Relaxed crystal structures

Na3LuBr6 (P21/c), relaxed in r2SCAN+rVV10:
{"group": "P2_1/c", "cell": {"a": 7.002, "b": 7.603, "c": 12.582, "beta": 123.16}, "sites": [["Na", "2a", 0, 0, 0], ["Na", "4e", 0.2058, 0.0978, 0.7459], ["Lu", "2d", 0.5, 0, 0.5], ["Br", "4e", 0.1106, 0.177, 0.4299], ["Br", "4e", 0.2615, 0.6911, 0.4253], ["Br", "4e", 0.408, 0.0537, 0.2601]]}

Cs3LuBr6 (P21/c), relaxed in r2SCAN+rVV10:
{"group": "P2_1/c", "cell": {"a": 7.896, "b": 8.885, "c": 14.024, "beta": 122.7}, "sites": [["Cs", "2a", 0, 0, 0], ["Cs", "4e", 0.2151, 0.0842, 0.753], ["Lu", "2d", 0.5, 0, 0.5], ["Br", "4e", 0.1659, 0.1552, 0.4579], ["Br", "4e", 0.294, 0.7312, 0.4425], ["Br", "4e", 0.3861, 0.0373, 0.2798]]}

Cs3LaBr6 (P21/c), relaxed in r2SCAN+rVV10:
{"group": "P2_1/c", "cell": {"a": 8.187, "b": 9.146, "c": 13.876, "beta": 121.98}, "sites": [["Cs", "2a", 0, 0, 0], ["Cs", "4e", 0.206, 0.085, 0.7455], ["La", "2d", 0.5, 0, 0.5], ["Br", "4e", 0.1564, 0.1649, 0.4526], ["Br", "4e", 0.2721, 0.7273, 0.4252], ["Br", "4e", 0.4059, 0.0604, 0.2689]]}

K3LuBr6 (P21/c), relaxed in r2SCAN+rVV10:
{"group": "P2_1/c", "cell": {"a": 7.48, "b": 8.262, "c": 13.114, "beta": 123.18}, "sites": [["K", "2a", 0, 0, 0], ["K", "4e", 0.2097, 0.0929, 0.7484], ["Lu", "2d", 0.5, 0, 0.5], ["Br", "4e", 0.1409, 0.1677, 0.4429], ["Br", "4e", 0.2751, 0.714, 0.4297], ["Br", "4e", 0.403, 0.0483, 0.2687]]}

Rb3YBr6 (P21/c), relaxed in r2SCAN+rVV10:
{"group": "P2_1/c", "cell": {"a": 7.759, "b": 8.614, "c": 13.47, "beta": 122.82}, "sites": [["Rb", "2a", 0, 0, 0], ["Rb", "4e", 0.2096, 0.0887, 0.7477], ["Y", "2d", 0.5, 0, 0.5], ["Br", "4e", 0.1509, 0.1655, 0.4484], ["Br", "4e", 0.2766, 0.7212, 0.4298], ["Br", "4e", 0.4016, 0.0505, 0.2707]]}

K3LuBr6 (R-3c), relaxed in r2SCAN+rVV10:
{"group": "R-3c", "cell": {"a": 12.694, "c": 14.659}, "sites": [["K", "18e", 0.3785, 0, 0.25], ["Lu", "6b", 0, 0, 0], ["Br", "36f", 0.1894, 0.0311, 0.1076]]}

Cs3AcBr6 (R-3c), relaxed in r2SCAN+rVV10:
{"group": "R-3c", "cell": {"a": 13.94, "c": 16.368}, "sites": [["Cs", "18e", 0.3717, 0, 0.25], ["Ac", "6b", 0, 0, 0], ["Br", "36f", 0.1908, 0.0273, 0.1047]]}

Rb3LaBr6 (R-3c), relaxed in r2SCAN+rVV10:
{"group": "R-3c", "cell": {"a": 13.383, "c": 15.402}, "sites": [["Rb", "18e", 0.3768, 0, 0.25], ["La", "6b", 0, 0, 0], ["Br", "36f", 0.1934, 0.0305, 0.108]]}

K3LuBr6 (P-31c), relaxed in r2SCAN+rVV10:
{"group": "P-31c", "cell": {"a": 7.985, "c": 13.663}, "sites": [["K", "2a", 0, 0, 0.25], ["K", "4f", "1/3", "2/3", 0.5503], ["Lu", "2c", "1/3", "2/3", 0.25], ["Br", "12i", 0.3154, 0.3805, 0.3689]]}

Rb3LuBr6 (R-3c), relaxed in r2SCAN+rVV10:
{"group": "R-3c", "cell": {"a": 13.025, "c": 15.216}, "sites": [["Rb", "18e", 0.3735, 0, 0.25], ["Lu", "6b", 0, 0, 0], ["Br", "36f", 0.183, 0.0267, 0.1048]]}

K3LuBr6 (C2/c), relaxed in r2SCAN+rVV10:
{"group": "C2/c", "cell": {"a": 13.843, "b": 9.642, "c": 17.009, "beta": 143.51}, "sites": [["Lu", "4a", 0, 0, 0], ["K", "4e", 0, 0.174, 0.25], ["K", "8f", 0.5129, 0.8866, 0.9079], ["Br", "8f", 0.907, 0.2525, 0.0055], ["Br", "8f", 0.7398, 0.888, 0.9043], ["Br", "8f", 0.178, 0.9442, 0.2479]]}

K3LuBr6 (R3), relaxed in r2SCAN+rVV10:
{"group": "R3", "cell": {"a": 7.948, "c": 19.775}, "sites": [["Lu", "3a", 0, 0, 0], ["K", "3a", 0, 0, 0.5072], ["K", "3a", 0, 0, 0.2963], ["K", "3a", 0, 0, 0.7857], ["Br", "9b", 0.0517, 0.3112, 0.0755], ["Br", "9b", 0.9705, 0.7114, 0.916]]}
